Relaxed point defects in IrO3 (R-3c)

Each is one defect in a periodic cell, named by the atoms that it adds and removes. Nearby atoms may have rearranged, and its site needn't be the most stable one. Unless it was free, the lattice is the bulk crystal's, which may come from another functional.

One interstitial O atom (Ir16O49, net moment 0.5 μB), relaxed in r2SCAN with the lattice free:
65
Lattice="-4.8357 -8.3759 -0.0001 -9.7172 0.0263 0.0026 -4.848 -2.7847 -8.5372" pbc="T T T"
O -13.808 -9.794 -7.461
O -8.963 -9.761 -7.48
O -16.135 -8.289 -7.473
O -11.254 -8.328 -7.489
O -13.616 -7.202 -7.515
O -8.885 -7.052 -7.487
O -11.392 -5.577 -7.456
O -14.344 -5.187 -7.473
O -13.701 -4.073 -7.472
O -8.893 -4.108 -7.46
O -6.441 -2.851 -7.492
O -11.279 -2.841 -7.469
O -6.736 -5.59 -7.433
Ir -14.552 -8.377 -6.395
Ir -9.696 -8.367 -6.398
Ir -7.309 -4.148 -6.377
Ir -12.007 -4.165 -6.324
O -15.27 -6.946 -5.365
O -15.377 -9.692 -5.332
O -10.54 -9.692 -5.326
O -12.966 -8.422 -5.325
O -8.11 -8.447 -5.347
O -10.431 -6.957 -5.335
O -12.942 -5.473 -5.292
O -8.109 -5.506 -5.291
O -10.469 -4.186 -5.289
O -5.711 -4.241 -5.339
O -12.841 -2.786 -5.339
O -8.031 -2.774 -5.325
Ir -12.115 -9.743 -4.254
Ir -14.551 -5.553 -4.27
Ir -12.13 -1.364 -4.264
Ir -9.685 -5.577 -4.239
O -6.435 -5.645 -3.256
O -11.38 -8.356 -3.188
O -6.521 -8.366 -3.21
O -13.717 -6.9 -3.203
O -8.875 -6.948 -3.206
O -11.28 -5.618 -3.201
O -8.966 -4.183 -3.155
O -4.11 -4.182 -3.211
O -11.294 -2.715 -3.205
O -6.433 -2.719 -3.206
O -8.862 -1.438 -3.2
O -4.006 -1.446 -3.223
Ir -7.283 -6.964 -2.172
Ir -4.84 -2.776 -2.158
Ir -12.129 -6.949 -2.145
Ir -9.711 -2.764 -2.139
O -13.005 -8.276 -1.069
O -8.105 -8.3 -1.076
O -10.556 -7.035 -1.064
O -5.686 -6.948 -1.122
O -8.009 -5.564 -1.12
O -12.882 -5.549 -1.076
O -5.682 -4.13 -1.086
O -8.112 -2.854 -1.072
O -3.27 -2.853 -1.086
O -5.582 -1.387 -1.085
O -10.445 -1.33 -1.116
O -10.557 -4.083 -1.043
Ir -4.899 -8.269 -0.087
Ir -7.233 -4.192 -0.035
Ir -2.438 -4.203 -0.016
Ir -4.857 0.007 -0.013
